Relaxed structures: Pm-3m PbTiO3(100) on F-43m ZnS(100)

2 cells of PbTiO3(100) on 2 of ZnS(100), with [01-1] along [001]; the film is strained by −3.4% and −3.4% in the plane and +3.1% along its normal. The learned potential PET-MAD placed the film on the substrate, for up to three pairs of terminations. DFT then relaxed up to 6 Å on each side of the interface, with the rest of the substrate held and the rest of the film rigid, and the same atoms of each slab alone.

The interface (30 O, 10 Pb, 14 S, 10 Ti and 14 Zn atoms), relaxed in r2SCAN+rVV10:
78
Lattice="3.7975 3.7975 0 -3.7975 3.7975 0 0 0 50.4" pbc="T T F"
Zn 1.893 1.901 6.615
S -0.215 1.901 6.815
S 0.205 5.699 6.811
Zn -0.002 0.001 8.202
Zn -0.002 3.801 8.202
S -1.901 3.815 9.554
S 1.896 3.783 9.552
Zn -1.898 1.899 10.892
Zn 1.899 1.901 10.914
S 0 1.899 12.236
S 0 5.696 12.236
Zn 0 0 13.578
Zn 0 3.797 13.578
S -1.899 3.798 14.921
S 1.899 3.797 14.921
Zn -1.899 1.899 16.264
Zn 1.899 1.899 16.264
S 0 1.899 17.606
S 0 5.696 17.606
Zn 0 3.797 18.935
Zn 3.796 3.797 18.954
S -1.886 3.796 20.282
S 1.883 3.796 20.284
Zn 1.893 1.894 21.632
Zn 1.893 5.697 21.633
S -0.007 1.696 22.974
S -0.007 5.895 22.974
Zn 0.025 3.796 23.582
O 0.209 3.794 25.525
Ti 0.088 1.829 25.716
O -1.89 2.114 25.652
O 3.566 3.794 25.737
O -1.89 5.473 25.653
Ti 0.087 5.759 25.717
Pb -1.814 3.794 27.573
Pb 1.929 3.796 27.601
O 0.013 5.639 27.65
O 0.011 1.946 27.65
Ti 0.042 1.896 29.711
O 1.918 2.154 29.695
O -3.53 3.792 29.671
O -0.248 3.792 29.713
O 1.918 5.428 29.695
Ti 0.042 5.689 29.712
O 0.027 1.893 31.702
Pb -1.872 3.792 31.702
Pb 1.926 3.792 31.702
O 0.027 5.691 31.702
O -1.872 1.893 33.727
Ti 0.027 1.893 33.727
O -3.771 3.792 33.727
O 0.027 3.792 33.727
O -1.872 5.691 33.727
Ti 0.027 5.691 33.727
O 0.027 1.893 35.752
Pb -1.872 3.792 35.752
Pb 1.926 3.792 35.752
O 0.027 5.691 35.752
O -1.872 1.893 37.777
Ti 0.027 1.893 37.777
O -3.771 3.792 37.777
O 0.027 3.792 37.777
O -1.872 5.691 37.777
Ti 0.027 5.691 37.777
O -0.033 1.894 39.786
Pb -1.732 3.796 39.767
Pb 2.066 3.796 39.767
O -0.033 5.691 39.786
O -1.901 5.685 41.806
O 1.897 5.685 41.806
Ti 0.106 1.898 41.864
O -0.108 3.791 41.867
O 3.689 3.791 41.867
Ti 0.106 5.695 41.864
O -0.08 1.894 43.786
Pb -1.517 3.797 43.804
Pb 2.281 3.797 43.804
O -0.08 5.691 43.786

The strained slab of Pm-3m PbTiO3(100) alone (30 O, 10 Pb and 10 Ti atoms), relaxed in r2SCAN+rVV10:
50
Lattice="3.7975 3.7975 0 -3.7975 3.7975 0 0 0 32" pbc="T T F"
O -1.868 1.969 6.909
O 0.115 3.79 6.91
O 3.755 3.79 6.915
O -1.868 5.609 6.908
Ti 0.018 1.896 7.074
Ti 0.018 5.692 7.074
Pb -1.875 3.792 8.803
Pb 1.921 3.792 8.804
O 0.025 1.895 8.944
O 0.024 5.687 8.944
Ti 0.021 1.889 11.02
O 1.922 2.161 10.986
O -3.507 3.793 10.986
O -0.242 3.793 10.987
O 1.921 5.425 10.986
Ti 0.02 5.688 11.021
O 0.022 1.893 12.991
Pb -1.877 3.792 12.991
Pb 1.921 3.792 12.991
O 0.022 5.691 12.991
O -1.877 1.893 15.016
Ti 0.022 1.893 15.016
O -3.775 3.792 15.016
O 0.022 3.792 15.016
O -1.877 5.691 15.016
Ti 0.022 5.691 15.016
O 0.022 1.893 17.041
Pb -1.877 3.792 17.041
Pb 1.921 3.792 17.041
O 0.022 5.691 17.041
O -1.877 1.893 19.066
Ti 0.022 1.893 19.066
O -3.775 3.792 19.066
O 0.022 3.792 19.066
O -1.877 5.691 19.066
Ti 0.022 5.691 19.066
O -0.038 1.893 21.076
Pb -1.737 3.796 21.057
Pb 2.061 3.796 21.057
O -0.037 5.691 21.076
O -1.905 5.685 23.096
O 1.892 5.685 23.096
Ti 0.101 1.898 23.154
O -0.113 3.791 23.157
O 3.684 3.791 23.157
Ti 0.101 5.695 23.154
O -0.084 1.893 25.075
Pb -1.521 3.797 25.094
Pb 2.276 3.797 25.094
O -0.084 5.691 25.075

The interface (30 O, 10 Pb, 14 S, 10 Ti and 14 Zn atoms), relaxed in r2SCAN+rVV10:
78
Lattice="3.7975 3.7975 0 -3.7975 3.7975 0 0 0 51.2" pbc="T T F"
Zn 1.893 1.901 6.896
S -0.215 1.901 7.096
S 0.205 5.699 7.092
Zn -0.002 0.001 8.483
Zn -0.002 3.801 8.482
S -1.901 3.815 9.835
S 1.896 3.783 9.833
Zn -1.898 1.899 11.173
Zn 1.899 1.901 11.194
S 0 1.899 12.516
S 0 5.696 12.516
Zn 0 0 13.859
Zn 0 3.797 13.859
S -1.899 3.798 15.202
S 1.899 3.797 15.202
Zn -1.899 1.899 16.544
Zn 1.899 1.899 16.544
S 0 1.899 17.887
S 0 5.696 17.887
Zn 0.002 3.798 19.221
Zn 3.794 3.797 19.229
S -1.894 3.797 20.559
S 1.892 3.797 20.569
Zn -1.89 1.905 21.901
Zn -1.893 5.689 21.902
S 0.001 1.746 23.279
S 0.002 5.848 23.274
Zn 0.046 3.795 24.07
Pb -1.769 1.809 26.071
O 0.194 3.898 26.062
Pb -1.737 5.728 26.08
O 3.562 3.782 26.236
O 0.404 1.942 28.047
O -1.882 3.439 28.005
Ti -3.746 3.815 28.065
Ti 0.066 3.827 28.123
O -0.42 5.711 28.109
O 1.886 4.269 28.181
O 0.027 0.029 30.15
O -0.026 3.816 30.111
Pb 1.932 1.934 30.165
Pb -1.867 1.956 30.173
Ti 0.012 0.035 32.177
O 0.012 1.934 32.177
O -1.887 3.833 32.177
Ti 0.012 3.833 32.177
O 1.911 3.833 32.177
O 0.012 5.732 32.177
O 0.012 0.035 34.202
Pb -1.887 1.934 34.202
Pb 1.911 1.934 34.202
O 0.012 3.833 34.202
Ti 0.012 0.035 36.227
O 0.012 1.934 36.227
O -1.887 3.833 36.227
Ti 0.012 3.833 36.227
O 1.911 3.833 36.227
O 0.012 5.732 36.227
O 0.012 0.035 38.253
Pb -1.887 1.934 38.253
Pb 1.911 1.934 38.253
O 0.012 3.833 38.253
Ti 0.004 0.032 40.219
O 0.022 1.936 40.25
Ti 0.004 3.83 40.219
O 0.022 5.733 40.25
O -1.882 3.837 40.252
O 1.916 3.837 40.252
O 0.018 0.037 42.291
O 0.017 3.834 42.291
Pb -1.9 1.931 42.406
Pb 1.898 1.931 42.406
Ti 0.004 0.037 44.153
Ti 0.004 3.834 44.153
O 0.024 1.932 44.323
O -1.88 3.832 44.321
O 1.917 3.832 44.321
O 0.024 5.73 44.323

The strained slab of Pm-3m PbTiO3(100) alone (30 O, 10 Pb and 10 Ti atoms), relaxed in r2SCAN+rVV10:
50
Lattice="3.7975 3.7975 0 -3.7975 3.7975 0 0 0 32" pbc="T T F"
Pb 2.019 5.532 6.892
Pb -1.688 5.621 6.892
O 3.567 3.703 6.975
O 0.14 4.072 6.975
O 0.43 1.941 8.76
O -1.896 3.413 8.76
Ti -3.759 3.774 8.854
Ti 0.069 3.805 8.855
O 1.905 4.322 8.947
O -0.479 5.735 8.947
O 0.029 0.068 10.915
O -0.021 3.815 10.915
Pb -1.868 1.933 10.973
Pb 1.908 1.912 10.974
Ti 0.005 0.041 12.963
O 0.005 1.94 12.963
O -1.894 3.839 12.963
Ti 0.005 3.839 12.963
O 1.904 3.839 12.963
O 0.005 5.737 12.963
O 0.005 0.041 14.988
Pb -1.894 1.94 14.988
Pb 1.904 1.94 14.988
O 0.005 3.839 14.988
Ti 0.005 0.041 17.013
O 0.005 1.94 17.013
O -1.894 3.839 17.013
Ti 0.005 3.839 17.013
O 1.904 3.839 17.013
O 0.005 5.737 17.013
O 0.005 0.041 19.038
Pb -1.894 1.94 19.038
Pb 1.904 1.94 19.038
O 0.005 3.839 19.038
Ti -0.003 0.038 21.004
O 0.015 1.942 21.035
O -1.889 3.843 21.038
Ti -0.003 3.835 21.004
O 1.909 3.843 21.038
O 0.015 5.739 21.035
O 0.011 0.043 23.077
O 0.011 3.84 23.077
Pb -1.907 1.937 23.192
Pb 1.891 1.937 23.192
Ti -0.004 0.043 24.939
Ti -0.004 3.84 24.939
O 0.017 1.938 25.109
O -1.887 3.837 25.107
O 1.91 3.837 25.107
O 0.017 5.736 25.109

The interface (30 O, 10 Pb, 14 S, 10 Ti and 14 Zn atoms), relaxed in r2SCAN+rVV10:
78
Lattice="3.7975 3.7975 0 -3.7975 3.7975 0 0 0 53.76" pbc="T T F"
S -0.004 1.899 6.75
Zn -0.004 0.452 8.359
Zn -0.002 3.349 8.358
S -1.901 3.801 9.621
S 1.893 3.801 9.623
Zn -1.876 5.699 10.975
Zn 1.87 5.699 10.977
S -0.003 1.899 12.303
S -0.003 5.697 12.332
Zn 0 0 13.658
Zn 0 3.797 13.658
S -1.899 3.798 15.001
S 1.899 3.797 15.001
Zn -1.899 1.899 16.343
Zn 1.899 1.899 16.343
S 0 1.899 17.686
S 0 5.696 17.686
Zn 0 0 19.029
Zn 0 3.797 19.029
S -1.898 3.803 20.379
S 1.899 3.798 20.357
Zn 1.9 1.928 21.712
Zn 1.902 5.675 21.703
S -0.002 1.896 23.061
S 0.007 5.697 23.059
Zn -3.324 3.789 24.323
Zn -0.455 3.791 24.317
S -1.885 3.871 25.951
Pb 0.3 2.271 28.796
Pb 0.392 5.982 28.803
O -1.149 4.148 28.909
O 2.274 4.523 28.881
O 1.988 2.389 30.677
O -3.285 3.861 30.68
Ti -1.423 4.223 30.778
Ti 2.345 4.253 30.771
O -0.903 2.382 30.865
O 0.513 4.766 30.87
O -1.402 4.311 32.836
O 2.44 4.268 32.833
Pb 0.493 2.358 32.885
Pb 0.48 6.171 32.887
O -1.387 2.386 34.881
O -3.285 4.285 34.881
Ti -1.387 4.285 34.881
O 0.512 4.285 34.881
Ti 2.411 4.285 34.881
O -1.387 6.184 34.881
Pb 0.512 2.386 36.906
O -1.387 4.285 36.906
O 2.411 4.285 36.906
Pb 0.512 6.184 36.906
O -1.387 2.386 38.931
O -3.285 4.285 38.931
Ti -1.387 4.285 38.931
O 0.512 4.285 38.931
Ti 2.411 4.285 38.931
O -1.387 6.184 38.931
Pb 0.512 2.386 40.956
O -1.387 4.285 40.956
O 2.411 4.285 40.956
Pb 0.512 6.184 40.956
Ti -1.394 4.282 42.922
Ti 2.403 4.282 42.922
O -1.376 2.388 42.954
O -3.28 4.289 42.956
O 0.517 4.289 42.956
O -1.376 6.185 42.954
O -1.381 4.286 44.995
O 2.417 4.286 44.995
Pb 0.499 2.383 45.11
Pb 0.499 6.181 45.11
Ti -1.395 4.286 46.857
Ti 2.402 4.286 46.857
O -1.374 2.385 47.027
O -3.279 4.284 47.025
O 0.519 4.284 47.025
O -1.374 6.182 47.027
